Relaxed structures from a DFT study of gaseous AlCl(NH2)2; name: diamidochloroaluminium

They can include metastable forms and fragments. An ion may have rearranged or come apart. Learned potentials proposed many of the starting structures.

The neutral form of AlCl(NH2)2 (1 Al, 1 Cl, 4 H and 2 N atoms, singlet), relaxed in ωB97X-D3(BJ):
8
pbc="F F F"
Al -0.08 -0.43 -0.227
Cl -0.421 -2.262 -1.19
N 1.41 0.437 -0.59
H 1.687 1.321 -0.194
H 2.108 0.104 -1.235
N -1.299 0.155 0.901
H -1.255 1.016 1.421
H -2.149 -0.342 1.113

The cation of AlCl(NH2)2 (1 Al, 1 Cl, 4 H and 2 N atoms, charge +1, doublet), relaxed in ωB97X-D3(BJ):
8
pbc="F F F"
Al 0.011 -0.594 -0.44
Cl -0.712 -2.32 -1.236
N 1.383 0.457 -0.547
H 1.527 1.306 -0.02
H 2.171 0.303 -1.161
N -1.211 0.14 0.872
H -1.064 1 1.407
H -2.105 -0.291 1.125

The anion of AlCl(NH2)2 (1 Al, 1 Cl, 4 H and 2 N atoms, charge -1, doublet), relaxed in ωB97X-D3(BJ):
8
pbc="F F F"
Al 0.166 -0.717 0.125
Cl -0.812 -1.812 -1.575
N 1.49 0.462 -0.371
H 1.214 1.231 -0.973
H 2.373 0.097 -0.7
N -1.23 0.24 0.857
H -1.069 0.713 1.736
H -2.134 -0.214 0.9
